Relaxed structures from a DFT study of a regular Si-O bond near the interface of orthorhombic Hf0.5Zr0.5O2(100) on amorphous SiO2

They can include metastable forms and reference structures, such as a clean host or a free molecule. Learned potentials proposed many of the starting structures, and made any amorphous part.

A reaction's end (FHHf25O174Si37Zr25), relaxed in r2SCAN:
263
Lattice="11.3069 0 0 0.0483 11.343 0 0 0 25.8547" pbc="T T T"
O 9.687 7.992 0.011
O 11.188 10.264 0.024
O 6.719 1.075 0.147
O 2.884 6.005 0.167
O 4.961 7.638 0.23
O 9.3 1.888 0.286
O 0.346 6.78 0.317
O 7.269 8.841 0.254
O 4.875 4.12 0.394
O 2.442 10.91 0.379
Zr 9.108 4.127 0.943
Hf 1.096 4.968 0.931
Zr 2.413 1.839 0.958
Hf 3.563 9.295 1.053
Zr 11.293 8.607 1.194
Zr 4.644 5.835 1.308
Zr 6.826 10.699 1.262
Hf 10.459 0.609 1.428
Hf 5.904 2.782 1.352
Hf 8.228 7.402 1.404
O 8.79 10.738 1.73
O 4.246 1.604 1.78
O 10.913 3.69 1.815
O 6.594 6.198 1.863
O 1.868 8.441 1.865
O 7.678 3.329 2.425
O 2.018 3.419 2.429
O 5.316 10.089 2.401
O 0.929 1.095 2.454
O 8.89 5.614 2.585
O 9.906 7.932 2.562
O 6.48 1.025 2.722
O 3.194 5.591 2.668
O 4.164 7.913 2.655
O 11.033 10.239 2.675
O 0.69 6.13 2.935
O 5.277 4.043 2.998
O 7.477 8.67 2.972
O 3.008 10.728 3.027
O 9.775 1.621 3.097
Zr 4.596 0.52 3.618
Zr 0.247 2.862 3.613
Zr 2.417 7.337 3.618
Zr 7.054 5.125 3.654
Zr 9.261 9.705 3.72
Hf 7.934 1.823 4.004
Hf 3.414 4.086 4.021
Hf 10.298 6.308 4.016
Hf 5.642 8.597 3.967
Hf 1.253 10.89 3.975
O 3.471 1.993 4.445
O 10.304 4.243 4.504
O 5.818 6.536 4.487
O 1.224 8.798 4.483
O 8.069 11.108 4.513
O 0.493 1.289 5.021
O 5.055 10.346 5.04
O 7.274 3.567 5.065
O 2.738 5.824 5.132
O 9.55 8.1 5.059
O 1.66 3.566 5.224
O 8.45 5.837 5.241
O 10.7 10.389 5.249
O 6.141 1.318 5.289
O 3.927 8.091 5.252
O 9.136 2.024 5.738
O 4.664 4.26 5.718
O 0.17 6.53 5.715
O 6.935 8.812 5.691
O 2.468 11.083 5.709
Zr 2.294 1.808 6.28
Zr 9.085 4.087 6.301
Zr 4.553 6.362 6.288
Zr 0.06 8.64 6.26
Zr 6.83 10.917 6.282
Hf 10.337 0.638 6.593
Hf 8.093 7.439 6.612
Hf 3.65 9.687 6.623
Hf 5.845 2.888 6.654
Hf 1.35 5.145 6.66
O 10.927 3.99 7.137
O 1.931 8.55 7.104
O 8.662 10.812 7.144
O 4.13 1.755 7.181
O 6.395 6.244 7.173
O 0.804 1.134 7.579
O 9.871 7.962 7.637
O 3.128 5.662 7.712
O 5.405 10.241 7.701
O 7.599 3.457 7.753
O 11.016 10.223 7.795
O 6.535 1.16 7.885
O 1.957 3.401 7.926
O 8.756 5.701 7.875
O 4.31 7.959 7.86
O 0.725 6.272 8.342
O 3.043 10.807 8.349
O 9.728 1.764 8.36
O 5.223 3.986 8.443
O 7.487 8.552 8.372
Zr 0.122 2.897 8.925
Zr 6.933 5.231 8.94
Zr 2.484 7.463 8.87
Zr 9.203 9.745 8.876
Zr 4.756 0.645 8.956
Hf 1.191 10.867 9.108
Hf 10.196 6.465 9.184
Hf 7.874 1.942 9.343
Hf 3.393 4.035 9.34
Hf 5.666 8.712 9.356
O 1.15 8.792 9.605
O 10.298 4.405 9.791
O 3.46 1.968 9.903
O 5.788 6.633 9.933
O 8.289 11.283 9.95
O 0.559 1.253 10.082
O 9.575 8.181 10.239
O 2.695 5.84 10.289
O 5.038 10.437 10.335
O 10.694 10.409 10.34
O 6.159 1.379 10.443
O 3.809 8.209 10.418
O 7.237 3.736 10.502
O 8.369 6.014 10.458
O 1.559 3.572 10.626
O 9.2 2.23 11.017
O 11.303 6.588 11.02
O 2.196 10.928 11.02
O 4.541 4.252 11.088
O 6.997 8.975 11.054
Zr 0.122 8.717 11.425
Zr 2.142 1.618 11.458
Zr 9.055 4.267 11.454
Zr 4.359 6.422 11.475
Hf 9.965 0.447 11.629
Zr 6.708 11.068 11.65
Hf 1.193 5.292 11.862
Hf 8.231 7.569 11.89
O 1.828 8.39 12.238
Hf 3.369 9.692 12.191
Hf 5.887 3.459 12.389
O 10.857 4.003 12.523
O 0.246 1.502 12.591
O 8.423 11.214 12.596
O 5.88 5.653 12.788
O 4.51 8.025 12.806
O 3.412 1.02 12.924
O 2.94 5.871 12.904
O 9.831 8.255 12.891
O 10.934 10.391 12.924
O 6 1.508 13.021
O 8.849 5.786 12.96
O 5.22 10.545 13.105
O 1.865 3.32 13.295
O 7.86 3.618 13.332
Si 0.264 2.873 13.412
O 7.143 7.796 13.574
Si 4.783 0.667 13.732
O 4.458 3.507 13.785
O 0.689 5.959 13.755
H 4.423 8.014 13.77
Si 10.317 9.354 14.011
Si 6.285 6.574 14.104
O 2.753 9.941 14.111
Si 8.37 4.897 14.252
Si 2.151 6.185 14.352
Si 3.033 3.573 14.496
O 0.311 8.823 14.786
O 11.069 2.693 14.883
O 7.104 5.543 15.032
F 5.09 6.984 15.06
O 2.507 7.531 15.13
Si 1.891 9.034 15.111
O 9.177 9.603 15.131
O 2.673 4.943 15.26
O 4.766 0.81 15.361
O 9.455 4.867 15.441
O 2.78 2.389 15.567
O 0.386 0.337 15.98
Si 11.083 1.803 16.224
Si 4.085 1.889 16.387
O 9.667 7.374 16.459
O 9.533 1.606 16.625
O 5.015 3.224 16.576
Si 9.274 8.948 16.631
O 1.837 9.613 16.643
Si 9.674 5.791 16.778
Si 0.601 10.531 17.133
O 0.557 2.666 17.343
O 7.503 3.09 17.295
O 11.035 5.186 17.409
O 7.847 9.112 17.425
O 10.501 9.725 17.372
Si 6.047 3.603 17.761
O 3.701 1.399 17.888
Si 8.713 2.209 17.875
O 8.603 5.546 17.943
O 6.098 5.169 18.189
Si 11.17 3.805 18.259
O 0.934 11.335 18.5
O 8.109 0.977 18.714
O 9.745 3.145 18.724
Si 7.139 8.883 18.897
O 5.613 2.725 19.049
Si 7.401 5.795 18.965
O 5.522 8.989 19.176
O 7.434 7.359 19.311
Si 4.298 1.835 19.352
O 0.767 4.14 19.531
O 1.308 6.808 19.711
O 7.826 9.959 19.887
Si 8.502 0.052 19.976
O 0.62 9.323 20.004
Si 0.375 10.905 19.957
O 10.124 11.203 20.049
O 4.74 0.5 20.121
O 3.36 2.65 20.412
O 7.561 5.028 20.38
O 3.13 8.654 20.393
Si 1.225 5.364 20.454
Si 1.587 8.175 20.548
Si 4.736 8.739 20.598
O 2.705 5.096 21.01
O 1.038 0.377 21.139
O 5.156 4.349 21.197
O 8.073 0.834 21.297
O 5.244 7.398 21.353
Si 3.652 3.887 21.458
Si 4.731 0.126 21.702
Si 6.669 4.599 21.663
O 0.218 5.491 21.718
O 5.105 9.897 21.677
O 1.087 7.934 22.078
O 7.292 3.228 22.226
O 3.311 0.378 22.374
Si 7.29 1.635 22.421
O 5.795 1.03 22.516
Si 1.74 0.625 22.558
O 6.583 5.746 22.812
Si 0.479 6.628 22.847
Si 5.52 6.975 22.896
O 1.455 2.118 23.124
O 3.47 3.629 23.054
O 4.144 6.624 23.663
O 10.424 6.797 23.69
O 1.255 10.912 23.676
O 8.11 1.387 23.796
O 6.204 8.187 23.753
O 1.649 6.217 23.864
Si 2.551 2.83 24.131
Si 2.874 6.932 24.663
O 3.323 1.707 24.98
O 2.709 8.468 25.14
Si 5.893 8.662 25.249
Si 7.925 1.908 25.285
Si 10.196 6.451 25.274
Si 1.142 11.097 25.261
O 1.887 3.58 25.468
O 10.686 4.799 25.511
O 7.435 3.413 25.634
O 5.217 10.092 25.618
O 0.59 1.224 25.775
O 8.643 5.905 25.816

A reaction's end (FHHf25O174Si37Zr25), relaxed in r2SCAN:
263
Lattice="11.3069 0 0 0.0483 11.343 0 0 0 25.8547" pbc="T T T"
O 9.686 7.992 0.007
O 11.187 10.272 0.034
O 6.728 1.067 0.164
O 2.877 6.006 0.171
O 4.946 7.647 0.228
O 9.305 1.883 0.286
O 0.343 6.781 0.32
O 7.264 8.839 0.252
O 4.874 4.114 0.405
O 2.445 10.918 0.375
Zr 9.112 4.122 0.949
Zr 2.421 1.844 0.958
Hf 1.092 4.973 0.95
Hf 3.556 9.297 1.06
Zr 11.295 8.608 1.193
Zr 4.646 5.837 1.303
Zr 6.833 10.692 1.277
Hf 10.465 0.613 1.44
Hf 5.91 2.778 1.365
Hf 8.231 7.4 1.402
O 8.799 10.74 1.74
O 4.252 1.593 1.779
O 10.917 3.683 1.826
O 6.599 6.195 1.856
O 1.863 8.444 1.88
O 7.69 3.321 2.432
O 2.028 3.415 2.443
O 5.318 10.086 2.406
O 0.94 1.091 2.464
O 8.899 5.611 2.583
O 9.913 7.928 2.562
O 6.484 1.023 2.749
O 3.209 5.588 2.673
O 4.163 7.917 2.657
O 11.039 10.238 2.689
O 0.702 6.123 2.936
O 5.29 4.032 3.006
O 7.484 8.679 2.964
O 3.011 10.724 3.031
O 9.787 1.619 3.112
Zr 4.597 0.511 3.626
Zr 0.263 2.856 3.623
Zr 2.426 7.333 3.626
Zr 7.064 5.119 3.655
Zr 9.272 9.701 3.727
Hf 7.949 1.817 4.024
Hf 3.43 4.083 4.029
Hf 10.309 6.304 4.018
Hf 5.65 8.595 3.964
Hf 1.258 10.887 3.988
O 3.494 1.991 4.458
O 10.331 4.242 4.514
O 5.823 6.535 4.467
O 1.239 8.796 4.498
O 8.091 11.103 4.527
O 0.508 1.287 5.039
O 5.067 10.342 5.038
O 7.296 3.561 5.066
O 2.753 5.819 5.133
O 9.571 8.097 5.061
O 1.679 3.561 5.239
O 8.473 5.834 5.224
O 6.184 1.3 5.342
O 3.941 8.088 5.259
O 10.715 10.388 5.278
O 4.687 4.256 5.72
O 0.184 6.525 5.722
O 6.962 8.814 5.677
O 2.477 11.086 5.719
O 9.168 2.018 5.762
Zr 2.309 1.807 6.297
Zr 9.111 4.087 6.306
Zr 4.579 6.354 6.29
Zr 0.075 8.636 6.281
Zr 6.858 10.895 6.299
Hf 10.368 0.638 6.621
Hf 8.124 7.432 6.598
Hf 3.655 9.685 6.618
Hf 5.863 2.885 6.672
Hf 1.365 5.141 6.669
O 6.438 6.232 7.111
O 1.933 8.561 7.128
O 4.141 1.744 7.191
O 10.952 3.973 7.166
O 8.684 10.839 7.177
O 0.83 1.135 7.613
O 7.631 3.438 7.73
O 3.149 5.663 7.705
O 9.892 7.963 7.653
O 5.408 10.244 7.676
O 11.038 10.226 7.839
O 1.993 3.402 7.949
O 8.788 5.696 7.853
O 4.291 7.982 7.858
O 6.53 1.169 7.993
O 7.514 8.574 8.332
O 9.766 1.759 8.429
O 5.244 3.967 8.428
O 0.747 6.273 8.35
O 3.064 10.821 8.376
Zr 6.959 5.225 8.924
Zr 2.506 7.444 8.886
Zr 9.218 9.746 8.906
Zr 4.746 0.651 8.979
Zr 0.174 2.899 8.967
Hf 10.205 6.444 9.201
Hf 1.218 10.846 9.156
Hf 5.703 8.727 9.295
Hf 7.937 1.936 9.366
Hf 3.428 4.056 9.355
O 5.725 6.632 9.696
O 1.201 8.785 9.652
O 10.311 4.375 9.828
O 3.523 1.986 9.979
O 8.268 11.283 9.971
O 0.615 1.23 10.133
O 2.731 5.835 10.268
O 9.594 8.169 10.256
O 5.13 10.473 10.29
O 7.31 3.711 10.426
O 8.402 5.994 10.424
O 10.713 10.399 10.386
O 3.878 8.215 10.501
O 1.603 3.564 10.648
O 6.185 1.47 10.652
O 11.323 6.564 11.029
O 7.007 8.971 10.963
O 4.67 4.303 11.059
O 2.28 10.874 11.111
O 9.185 2.221 11.153
Zr 4.504 6.423 11.44
Zr 2.187 1.58 11.523
Zr 9.052 4.302 11.514
Zr 0.134 8.68 11.457
Hf 10.028 0.44 11.697
Zr 6.756 10.985 11.704
Hf 1.255 5.293 11.863
Hf 8.195 7.577 11.894
Hf 5.919 3.066 12.133
O 6.383 6.412 12.238
Hf 3.402 9.518 12.244
O 1.847 8.265 12.286
O 10.887 4.033 12.545
O 0.295 1.516 12.647
O 8.489 11.133 12.605
O 3.038 5.832 12.841
O 9.884 8.214 12.903
O 3.497 1.07 12.969
O 8.804 5.828 13.012
O 11.006 10.354 12.974
O 4.61 7.809 13.062
O 5.165 10.427 13.101
O 6.106 1.295 13.173
O 7.495 3.809 13.23
O 1.907 3.343 13.301
Si 0.3 2.911 13.443
O 4.564 3.473 13.613
O 7.277 8.315 13.59
Si 6.052 7.305 13.714
Si 4.796 0.54 13.797
O 0.827 5.943 13.801
Si 10.362 9.294 14.034
O 2.73 9.93 14.126
Si 7.832 5.159 14.153
Si 2.316 6.168 14.312
Si 3.186 3.562 14.407
O 6.506 5.986 14.632
O 0.353 8.7 14.803
O 11.057 2.711 14.9
Si 1.906 9.007 15.13
O 2.926 4.955 15.199
O 2.688 7.529 15.153
O 9.254 9.624 15.162
O 4.742 0.696 15.425
H 4.209 7.776 15.363
F 5.185 7.926 15.434
O 2.858 2.405 15.498
O 8.73 4.977 15.487
O 0.375 0.297 15.987
Si 11.073 1.772 16.214
Si 4.095 1.86 16.383
O 9.553 7.353 16.449
O 9.519 1.575 16.613
O 5.057 3.175 16.552
Si 9.258 8.941 16.648
Si 9.43 5.765 16.728
O 1.839 9.578 16.661
O 10.824 5.007 17.07
Si 0.594 10.498 17.152
O 0.554 2.618 17.344
O 7.502 3.087 17.323
O 10.515 9.662 17.406
O 7.84 9.15 17.452
Si 6.044 3.594 17.764
O 3.665 1.419 17.888
Si 8.697 2.173 17.866
Si 11.092 3.804 18.14
O 8.64 5.578 18.111
O 6.1 5.169 18.168
O 0.929 11.309 18.512
O 8.06 0.947 18.689
O 9.735 3.096 18.717
Si 7.106 8.916 18.91
Si 7.351 5.814 19.018
O 5.57 2.749 19.058
O 5.487 9.057 19.184
O 7.339 7.384 19.325
Si 4.257 1.854 19.354
O 0.678 4.321 19.355
O 1.287 6.9 19.695
O 7.809 9.962 19.925
Si 8.461 0.069 19.981
Si 0.338 10.948 19.976
O 10.09 11.266 20.04
O 4.711 0.529 20.134
O 0.556 9.369 20.101
O 3.303 2.663 20.403
O 7.489 5.054 20.431
Si 1.173 5.435 20.382
O 3.098 8.731 20.401
Si 1.564 8.233 20.583
Si 4.706 8.79 20.606
O 2.643 5.104 20.934
O 0.995 0.444 21.143
O 5.093 4.366 21.21
O 8.02 0.884 21.28
Si 3.582 3.911 21.439
O 5.199 7.436 21.351
Si 4.697 0.158 21.716
Si 6.597 4.614 21.703
O 0.19 5.523 21.67
O 5.081 9.932 21.698
O 1.106 7.931 22.112
O 7.232 3.253 22.273
O 3.272 0.413 22.374
Si 7.253 1.657 22.436
O 5.76 1.052 22.541
Si 1.701 0.656 22.566
O 6.514 5.768 22.84
Si 0.468 6.617 22.841
Si 5.472 7.013 22.896
O 3.39 3.673 23.037
O 1.407 2.138 23.149
O 4.096 6.665 23.656
O 10.412 6.78 23.687
O 6.174 8.216 23.748
O 1.232 10.925 23.676
O 8.095 1.39 23.796
O 1.622 6.189 23.871
Si 2.517 2.853 24.136
Si 2.834 6.936 24.671
O 3.313 1.73 24.967
O 2.664 8.469 25.158
Si 7.926 1.904 25.292
Si 10.194 6.447 25.275
Si 5.881 8.675 25.253
Si 1.139 11.103 25.265
O 1.875 3.587 25.488
O 10.687 4.798 25.523
O 7.435 3.408 25.644
O 5.208 10.102 25.632
O 0.592 1.229 25.787
O 8.643 5.902 25.816

A reaction's end (FHHf25O174Si37Zr25), relaxed in r2SCAN:
263
Lattice="11.3069 0 0 0.0483 11.343 0 0 0 25.8547" pbc="T T T"
O 9.716 7.979 0.003
O 11.205 10.264 0.046
O 2.895 6.008 0.106
O 6.762 1.067 0.15
O 4.974 7.656 0.205
O 7.298 8.838 0.248
O 9.336 1.874 0.269
O 0.387 6.784 0.279
O 4.903 4.109 0.388
O 2.469 10.919 0.351
Zr 9.151 4.113 0.943
Zr 2.447 1.836 0.951
Hf 1.133 4.991 0.965
Hf 3.589 9.302 1.037
Zr 11.328 8.592 1.187
Zr 4.668 5.845 1.26
Zr 6.869 10.693 1.262
Hf 10.491 0.607 1.437
Hf 5.941 2.777 1.351
Hf 8.259 7.388 1.39
O 8.83 10.737 1.738
O 4.287 1.585 1.76
O 10.957 3.679 1.824
O 6.624 6.184 1.837
O 1.903 8.438 1.859
O 7.724 3.311 2.422
O 5.352 10.075 2.382
O 0.972 1.076 2.456
O 2.063 3.393 2.451
O 3.217 5.57 2.613
O 8.932 5.601 2.574
O 4.205 7.899 2.627
O 9.944 7.917 2.553
O 6.519 1.016 2.742
O 11.07 10.227 2.685
O 0.73 6.127 2.907
O 5.324 4.024 2.991
O 7.524 8.67 2.952
O 3.048 10.715 3.008
O 9.822 1.617 3.106
Zr 4.632 0.501 3.608
Zr 0.303 2.844 3.616
Zr 7.1 5.107 3.64
Zr 2.472 7.328 3.605
Zr 9.31 9.688 3.718
Hf 5.69 8.585 3.937
Hf 7.987 1.81 4.019
Hf 3.471 4.073 4.002
Hf 10.346 6.297 4.009
Hf 1.296 10.877 3.973
O 3.545 1.984 4.446
O 5.862 6.528 4.443
O 10.385 4.239 4.51
O 1.28 8.787 4.477
O 8.14 11.096 4.519
O 0.554 1.275 5.028
O 5.12 10.332 5.01
O 7.345 3.553 5.055
O 2.807 5.806 5.094
O 9.62 8.086 5.053
O 1.729 3.547 5.234
O 8.522 5.823 5.206
O 3.971 8.085 5.214
O 6.235 1.287 5.344
O 10.76 10.379 5.274
O 4.735 4.239 5.698
O 0.243 6.515 5.701
O 7.011 8.8 5.654
O 2.531 11.083 5.697
O 9.22 2.011 5.757
Zr 2.355 1.797 6.286
Zr 9.171 4.078 6.296
Zr 4.633 6.344 6.258
Zr 0.123 8.628 6.266
Zr 6.919 10.88 6.283
Hf 10.428 0.635 6.617
Hf 8.177 7.419 6.586
Hf 3.712 9.679 6.578
Hf 5.909 2.88 6.66
Hf 1.418 5.128 6.651
O 6.501 6.196 7.073
O 1.984 8.578 7.106
O 4.186 1.731 7.19
O 11.015 3.95 7.163
O 8.738 10.847 7.183
O 0.888 1.121 7.596
O 9.953 7.949 7.642
O 5.451 10.248 7.636
O 7.69 3.42 7.714
O 3.201 5.658 7.667
O 8.854 5.684 7.84
O 4.37 7.969 7.771
O 11.095 10.216 7.83
O 6.589 1.156 8.001
O 2.059 3.381 7.962
O 0.804 6.253 8.324
O 7.579 8.582 8.293
O 9.843 1.744 8.445
O 5.287 3.938 8.407
O 3.125 10.802 8.387
Zr 2.575 7.451 8.833
Zr 7.015 5.198 8.893
Zr 9.287 9.733 8.889
Zr 4.797 0.654 8.964
Zr 0.251 2.882 8.974
Hf 10.291 6.422 9.192
Hf 5.744 8.745 9.233
Hf 1.284 10.786 9.163
Hf 8.003 1.92 9.358
Hf 3.469 4.028 9.381
O 5.799 6.634 9.616
O 1.214 8.73 9.628
O 10.366 4.354 9.816
O 8.384 11.282 10.014
O 0.768 1.207 10.1
O 3.613 1.936 10.1
O 2.784 5.842 10.212
O 9.673 8.153 10.243
O 5.257 10.494 10.229
O 3.931 8.235 10.347
O 7.383 3.693 10.405
O 8.469 5.977 10.394
O 10.774 10.382 10.379
O 6.291 1.457 10.668
O 1.694 3.561 10.697
O 7.077 8.954 10.907
O 4.804 4.286 10.983
O 0.075 6.536 11.051
O 9.246 2.228 11.169
O 2.231 10.752 11.214
Zr 4.531 6.511 11.291
Zr 9.12 4.3 11.492
Zr 0.211 8.657 11.459
Zr 2.213 1.473 11.571
Hf 9.977 0.388 11.671
Zr 6.747 10.921 11.719
Hf 8.276 7.561 11.817
Hf 1.384 5.333 11.948
Hf 5.957 3.038 12.062
O 6.423 6.38 12.117
O 1.94 8.116 12.236
O 10.97 4.111 12.547
O 0.251 1.498 12.566
O 8.462 11.134 12.644
O 3.349 5.478 12.661
Hf 3.295 9.508 12.657
H 3.851 4.655 12.902
O 4.678 7.867 12.948
O 9.914 8.202 12.883
O 8.807 5.813 12.997
O 11.002 10.34 12.975
O 3.358 0.648 13.148
O 5.987 1.284 13.14
O 7.443 3.82 13.231
O 5.246 10.328 13.204
Si 0.262 2.876 13.381
O 1.888 3.182 13.352
Si 6.104 7.267 13.503
O 7.302 8.305 13.493
O 4.405 3.363 13.591
O 1.219 6 13.845
Si 4.813 0.437 13.873
Si 10.278 9.319 14.03
Si 7.799 5.178 14.127
Si 3.079 3.354 14.527
O 2.683 9.418 14.532
O 6.477 6.061 14.568
O 10.92 2.699 14.797
F 3.86 6.664 14.855
Si 2.354 6.134 14.98
O 0.158 8.762 14.95
O 9.083 9.658 15.077
O 2.687 4.612 15.446
O 4.844 0.572 15.504
O 2.856 2.109 15.53
O 8.648 4.995 15.487
Si 1.636 8.78 15.6
O 0.223 0.338 15.983
O 1.88 7.243 16.062
Si 10.977 1.84 16.159
O 9.356 7.414 16.436
Si 4.113 1.692 16.457
O 9.436 1.682 16.588
O 5.016 3.054 16.584
Si 9.02 9.005 16.575
Si 9.325 5.823 16.718
O 10.753 5.122 17.04
O 1.531 9.661 16.966
O 0.511 2.741 17.206
Si 0.266 10.624 17.236
O 7.569 9.185 17.333
O 7.452 3.051 17.441
O 10.178 9.79 17.415
Si 5.975 3.543 17.799
Si 8.715 2.204 17.926
O 3.667 1.294 17.968
Si 11.08 3.899 18.07
O 5.998 5.13 18.14
O 8.547 5.573 18.093
O 0.366 0.218 18.556
O 9.764 3.166 18.71
O 8.255 0.914 18.757
Si 6.95 8.929 18.836
Si 7.241 5.81 18.974
O 5.506 2.731 19.11
O 7.176 7.386 19.203
O 5.363 9.117 19.208
O 0.707 4.401 19.261
Si 4.219 1.815 19.427
O 1.306 6.962 19.673
O 7.741 9.913 19.839
O 0.656 9.477 19.936
Si 0.195 11.003 20.061
Si 8.452 11.335 20.066
O 4.717 0.536 20.244
Si 1.175 5.488 20.331
O 3.245 2.648 20.438
O 7.415 5.08 20.398
O 3.079 8.754 20.548
O 9.968 11.075 20.485
Si 1.529 8.301 20.56
Si 4.684 8.825 20.673
O 2.628 5.122 20.903
O 0.968 0.502 21.144
O 5.051 4.366 21.217
O 7.749 0.807 21.267
O 5.241 7.46 21.349
Si 3.537 3.923 21.441
O 0.179 5.567 21.611
Si 6.561 4.612 21.684
Si 4.674 0.163 21.824
O 5.095 9.944 21.784
O 0.915 8.037 22.043
O 7.201 3.244 22.234
O 3.218 0.383 22.413
Si 7.166 1.657 22.468
Si 1.656 0.671 22.581
O 5.667 1.097 22.697
O 6.516 5.753 22.834
Si 0.421 6.67 22.785
Si 5.504 7.02 22.889
O 3.343 3.71 23.041
O 1.382 2.151 23.175
O 4.118 6.693 23.634
O 10.386 6.752 23.67
O 6.232 8.204 23.744
O 1.174 10.929 23.671
O 8.104 1.411 23.77
O 1.631 6.293 23.771
Si 2.506 2.863 24.144
Si 2.841 6.966 24.626
O 3.321 1.74 24.953
O 2.693 8.493 25.137
Si 5.921 8.678 25.239
Si 7.957 1.905 25.277
Si 10.219 6.435 25.264
Si 1.146 11.098 25.262
O 1.889 3.587 25.508
O 10.723 4.797 25.529
O 7.468 3.407 25.637
O 5.248 10.107 25.608
O 0.611 1.225 25.79
O 8.67 5.889 25.81
